Relaxed structures: P42/mnm MgF2(100) on C2/m Zn2V2O7(110)

4 cells of MgF2(100) on 2 of Zn2V2O7(110), with [01-1] along [1-10]; the film is strained by −1.3% and −4.5% in the plane and +3.6% along its normal. The learned potential PET-MAD placed the film on the substrate, for up to three pairs of terminations. DFT then relaxed up to 6 Å on each side of the interface, with the rest of the substrate held and the rest of the film rigid, and the same atoms of each slab alone.

The interface (64 F, 32 Mg, 56 O, 16 V and 16 Zn atoms), relaxed in r2SCAN+rVV10:
184
Lattice="-0.7805 5.263 0 -9.9352 0 0 0 0 53.76" pbc="T T F"
O -5.364 2.389 7.451
O -0.397 2.389 7.451
O -7.232 0.078 7.583
O -2.264 0.078 7.583
Zn -8.936 3.667 8.092
Zn -3.969 3.667 8.092
V -6.466 1.421 8.306
V -1.498 1.421 8.306
O -7.625 2.457 9.059
O -2.657 2.457 9.059
O -5.518 0.749 9.622
O -0.551 0.749 9.622
O -9.555 3.949 9.945
O -4.587 3.949 9.945
V -10.484 5.051 10.831
V -5.516 5.051 10.831
Zn -8.112 2.77 11.088
Zn -3.144 2.77 11.088
O -8.781 0.965 11.634
O -3.814 0.965 11.634
O -6.872 4.314 11.665
O -1.905 4.314 11.665
O -9.359 3.763 12.492
O -4.392 3.763 12.492
O -6.622 1.865 12.631
O -1.654 1.865 12.631
Zn -7.309 0.043 13.039
Zn -2.341 0.043 13.039
V -5.703 3.072 13.399
V -0.735 3.072 13.399
O -6.622 4.16 14.327
O -1.654 4.16 14.327
O -9.793 2.174 14.614
O -4.825 2.174 14.614
O -7.997 0.188 14.9
O -3.029 0.188 14.9
V -8.915 1.276 15.829
V -3.948 1.276 15.829
Zn -7.309 4.305 16.189
Zn -2.341 4.305 16.189
O -7.997 2.483 16.596
O -3.029 2.483 16.596
O -5.273 0.594 16.752
O -0.305 0.594 16.752
O -7.784 0.036 17.506
O -2.817 0.036 17.506
O -5.841 3.41 17.662
O -0.874 3.41 17.662
Zn -6.529 1.587 18.07
Zn -1.561 1.587 18.07
V -9.89 4.617 18.43
V -4.923 4.617 18.43
O -5.061 0.442 19.359
O -0.093 0.442 19.359
O -9.012 3.719 19.645
O -4.045 3.719 19.645
O -7.216 1.733 19.931
O -2.249 1.733 19.931
V -8.135 2.821 20.86
V -3.167 2.821 20.86
Zn -5.748 0.587 21.22
Zn -0.78 0.587 21.22
O -2.133 3.96 21.584
O -9.462 2.15 21.721
O -7.25 3.956 21.744
O -4.417 2.207 21.88
O -5.073 4.958 22.374
O -6.837 1.432 22.642
O -1.938 1.432 22.665
O -9.91 4.973 22.7
Zn -0.733 3.126 22.996
Zn -5.762 3.158 23.064
V -3.238 0.535 23.408
V -8.068 0.669 23.596
O -3.397 4.257 24.091
O -8.824 1.914 24.383
O -4.041 1.326 24.629
O -0.947 3.484 24.936
O -8.125 4.929 24.875
O -5.981 3.192 25.07
V -2.299 4.417 25.448
O -1.211 0.756 25.467
Zn -9.88 2.156 26.019
V -7.196 3.992 26.01
Zn -4.359 2.402 26.19
O -3.231 3.866 26.793
O -8.274 2.97 26.981
O -6.482 4.992 27.088
F -3.352 1.135 27.571
F -0.901 2.081 27.681
F -5.686 2.342 27.742
F -0.931 4.866 27.67
Mg -2.801 5.134 28.392
Mg -7.414 2.293 28.644
Mg -4.87 0.78 28.67
Mg -10.315 3.47 28.816
F -6.639 0.758 29.516
F -4.552 4.684 29.468
F -9.087 2.16 29.605
F -2.111 3.578 29.621
F -1.552 0.899 30.043
F -6.898 3.496 30.06
F -4.319 2.007 30.164
F -9.614 4.707 30.156
Mg -9.781 0.954 31.017
Mg -2.555 2.284 31.005
Mg -5.154 3.593 30.986
Mg -7.879 4.903 31.058
F -8.038 1.123 31.933
F -0.776 2.462 31.896
F -6.116 5.078 31.897
F -3.473 3.742 31.956
F -3.054 1.129 32.521
F -5.756 2.448 32.504
F -8.415 3.759 32.531
F -1.169 5.084 32.519
Mg -4.809 0.957 33.416
Mg -7.488 2.273 33.416
Mg -10.167 3.589 33.416
Mg -2.91 4.904 33.416
F -6.549 0.796 34.313
F -9.228 2.112 34.313
F -1.971 3.428 34.313
F -4.65 4.744 34.313
F -1.579 0.796 34.895
F -4.258 2.111 34.895
F -6.937 3.427 34.895
F -9.616 4.743 34.895
Mg -9.775 0.956 35.792
Mg -2.518 2.272 35.792
Mg -5.197 3.588 35.792
Mg -7.876 4.904 35.792
F -8.036 1.115 36.692
F -0.78 2.43 36.692
F -3.459 3.746 36.692
F -6.138 5.062 36.692
F -3.068 1.12 37.272
F -5.747 2.435 37.272
F -8.426 3.751 37.272
F -1.17 5.067 37.272
Mg -4.809 0.957 38.168
Mg -7.488 2.273 38.168
Mg -10.167 3.589 38.168
Mg -2.91 4.904 38.168
F -6.549 0.796 39.065
F -9.228 2.112 39.065
F -1.971 3.428 39.065
F -4.65 4.744 39.065
F -1.579 0.796 39.647
F -4.258 2.111 39.647
F -6.937 3.427 39.647
F -9.616 4.743 39.647
Mg -9.775 0.956 40.544
Mg -2.518 2.272 40.544
Mg -5.197 3.588 40.544
Mg -7.876 4.904 40.544
F -8.019 1.152 41.414
F -0.763 2.467 41.414
F -3.442 3.783 41.414
F -6.121 5.099 41.414
F -3.051 1.154 42.073
F -5.73 2.47 42.073
F -8.409 3.785 42.073
F -1.153 5.101 42.073
Mg -4.811 0.952 42.932
Mg -7.489 2.268 42.932
Mg -10.168 3.584 42.932
Mg -2.912 4.9 42.932
F -6.583 0.725 43.773
F -9.262 2.041 43.773
F -2.005 3.357 43.773
F -4.684 4.672 43.773
F -1.633 0.683 44.524
F -4.312 1.998 44.524
F -6.991 3.314 44.524
F -9.67 4.63 44.524
Mg -9.754 0.999 45.339
Mg -2.497 2.315 45.339
Mg -5.176 3.631 45.339
Mg -7.855 4.946 45.339
F -8.123 0.935 46.303
F -0.867 2.251 46.303
F -3.546 3.566 46.303
F -6.225 4.882 46.303

The strained slab of P42/mnm MgF2(100) alone (64 F and 32 Mg atoms), relaxed in r2SCAN+rVV10:
96
Lattice="-0.7805 5.263 0 -9.9352 0 0 0 0 32" pbc="T T F"
F -3.145 0.945 6.695
F -5.824 2.26 6.695
F -8.503 3.576 6.696
F -1.246 4.892 6.696
Mg -4.782 0.995 7.638
Mg -7.461 2.311 7.639
Mg -10.14 3.627 7.639
Mg -2.884 4.942 7.638
F -6.598 0.677 8.453
F -9.277 1.993 8.452
F -2.021 3.309 8.453
F -4.7 4.625 8.453
F -1.611 0.719 9.205
F -4.29 2.034 9.205
F -6.969 3.351 9.205
F -9.648 4.666 9.205
Mg -9.775 0.946 10.038
Mg -2.519 2.261 10.038
Mg -5.198 3.577 10.038
Mg -7.877 4.893 10.038
F -8.017 1.146 10.906
F -0.761 2.462 10.906
F -3.44 3.777 10.906
F -6.119 5.093 10.906
F -3.05 1.146 11.564
F -5.729 2.461 11.564
F -8.408 3.777 11.563
F -1.151 5.093 11.563
Mg -4.804 0.952 12.435
Mg -7.483 2.268 12.435
Mg -10.162 3.583 12.435
Mg -2.906 4.899 12.435
F -6.544 0.791 13.332
F -9.223 2.107 13.332
F -1.967 3.423 13.332
F -4.646 4.739 13.332
F -1.574 0.791 13.914
F -4.253 2.106 13.914
F -6.932 3.422 13.914
F -9.611 4.738 13.914
Mg -9.77 0.951 14.811
Mg -2.514 2.267 14.811
Mg -5.193 3.583 14.811
Mg -7.872 4.898 14.811
F -8.032 1.11 15.71
F -0.775 2.425 15.71
F -3.454 3.741 15.71
F -6.133 5.057 15.71
F -3.064 1.115 16.291
F -5.743 2.43 16.291
F -8.422 3.746 16.291
F -1.165 5.062 16.291
Mg -4.804 0.952 17.187
Mg -7.483 2.268 17.187
Mg -10.162 3.583 17.187
Mg -2.906 4.899 17.187
F -6.544 0.791 18.084
F -9.223 2.107 18.084
F -1.967 3.423 18.084
F -4.646 4.739 18.084
F -1.574 0.791 18.666
F -4.253 2.106 18.666
F -6.932 3.422 18.666
F -9.611 4.738 18.666
Mg -9.77 0.951 19.563
Mg -2.514 2.267 19.563
Mg -5.193 3.583 19.563
Mg -7.872 4.898 19.563
F -8.015 1.146 20.433
F -0.759 2.462 20.433
F -3.438 3.778 20.433
F -6.117 5.094 20.433
F -3.047 1.149 21.091
F -5.726 2.464 21.091
F -8.405 3.78 21.091
F -1.148 5.096 21.091
Mg -4.806 0.947 21.951
Mg -7.485 2.263 21.951
Mg -10.164 3.579 21.951
Mg -2.908 4.894 21.951
F -6.578 0.72 22.791
F -9.257 2.036 22.791
F -2.001 3.351 22.791
F -4.68 4.667 22.791
F -1.629 0.677 23.543
F -4.308 1.993 23.543
F -6.987 3.309 23.543
F -9.666 4.625 23.543
Mg -9.749 0.994 24.357
Mg -2.493 2.31 24.357
Mg -5.172 3.626 24.357
Mg -7.851 4.941 24.357
F -8.119 0.93 25.322
F -0.863 2.245 25.322
F -3.542 3.561 25.322
F -6.221 4.877 25.322
